Relaxed structures from a DFT study of gaseous Ge(OH)(acac); name: (acetylacetonato)(hydroxo)germanium

They can include metastable forms and fragments. An ion may have rearranged or come apart. Learned potentials proposed many of the starting structures.

The neutral form of Ge(OH)(acac) (5 C, 1 Ge, 8 H and 3 O atoms, singlet), relaxed in ωB97X-D3(BJ):
17
pbc="F F F"
Ge 0.063 -0.71 2.48
O 1.422 -1.619 1.687
H 1.892 -2.172 2.32
C -1.82 -1.506 -1.227
C -1.003 -0.746 -0.218
O -1.147 -1.129 0.994
C -0.176 0.31 -0.624
C 0.533 1.118 0.276
C 1.318 2.302 -0.217
O 0.558 0.941 1.543
H -2.876 -1.496 -0.915
H -1.726 -1.093 -2.239
H -1.487 -2.556 -1.225
H -0.129 0.553 -1.685
H 1.205 2.46 -1.298
H 2.381 2.139 0.021
H 0.994 3.202 0.328

The cation of Ge(OH)(acac) (5 C, 1 Ge, 8 H and 3 O atoms, charge +1, doublet), relaxed in ωB97X-D3(BJ):
17
pbc="F F F"
Ge 1.967 0.614 1.041
O 3.299 0.861 -0.053
H 4.155 1.103 0.331
C -1.54 2.18 -0.433
C -0.559 1.136 -0.032
O 0.591 1.613 0.382
C -0.842 -0.23 -0.11
C 0.062 -1.249 0.202
C -0.275 -2.69 0.047
O 1.278 -1.027 0.638
H -1.713 2.858 0.418
H -2.49 1.746 -0.767
H -1.101 2.786 -1.243
H -1.829 -0.521 -0.467
H -0.154 -3.192 1.02
H 0.447 -3.151 -0.647
H -1.296 -2.836 -0.326

The anion of Ge(OH)(acac) (5 C, 1 Ge, 8 H and 3 O atoms, charge -1, doublet), relaxed in ωB97X-D3(BJ):
17
pbc="F F F"
Ge -0.373 -0.316 2.537
O 1.076 -1.371 2.081
H 1.254 -1.279 1.136
C -1.641 -1.731 -1.138
C -1.037 -0.751 -0.172
O -1.497 -0.857 1.088
C -0.077 0.196 -0.553
C 0.497 1.156 0.29
C 1.497 2.17 -0.193
O 0.199 1.25 1.599
H -2.742 -1.619 -1.174
H -1.245 -1.595 -2.158
H -1.439 -2.771 -0.819
H 0.243 0.192 -1.601
H 1.693 2.066 -1.273
H 2.455 2.064 0.35
H 1.136 3.198 -0.001

The neutral form of Ge(acac) (5 C, 1 Ge, 7 H and 2 O atoms, doublet), relaxed in ωB97X-D3(BJ):
15
pbc="F F F"
Ge 1.603 -0.623 2.198
C -0.982 2.275 0.783
C -0.206 0.999 0.753
O 0.548 0.793 1.889
C -0.214 0.083 -0.293
C 0.495 -1.112 -0.356
C 0.46 -2.072 -1.5
O 1.317 -1.519 0.673
H -1.671 2.296 1.646
H -0.307 3.143 0.889
H -1.571 2.4 -0.137
H -0.841 0.327 -1.154
H 1.469 -2.214 -1.924
H 0.107 -3.064 -1.169
H -0.207 -1.712 -2.297

The cation of Ge(acac) (5 C, 1 Ge, 7 H and 2 O atoms, charge +1, singlet), relaxed in ωB97X-D3(BJ):
15
pbc="F F F"
Ge -2.634 0.351 1.026
C 0.884 2.41 0.167
C -0.02 1.231 0.258
O -1.211 1.487 0.741
C 0.368 -0.049 -0.141
C -0.466 -1.167 -0.067
C -0.033 -2.523 -0.499
O -1.693 -1.1 0.389
H 0.413 3.173 -0.473
H 1.869 2.144 -0.233
H 0.994 2.855 1.169
H 1.375 -0.184 -0.533
H -0.715 -2.882 -1.286
H 0.999 -2.528 -0.869
H -0.13 -3.217 0.351

The anion of Ge(acac) (5 C, 1 Ge, 7 H and 2 O atoms, charge -1, triplet), relaxed in ωB97X-D3(BJ):
15
pbc="F F F"
Ge 1.35 -0.796 2.35
C -0.971 2.271 0.772
C -0.128 1.027 0.757
O 0.692 0.909 1.817
C -0.207 0.07 -0.262
C 0.566 -1.093 -0.36
C 0.448 -2.054 -1.51
O 1.466 -1.461 0.57
H -1.631 2.29 1.661
H -0.336 3.175 0.829
H -1.601 2.345 -0.13
H -0.922 0.261 -1.069
H 1.427 -2.196 -2.005
H 0.123 -3.052 -1.158
H -0.274 -1.698 -2.263
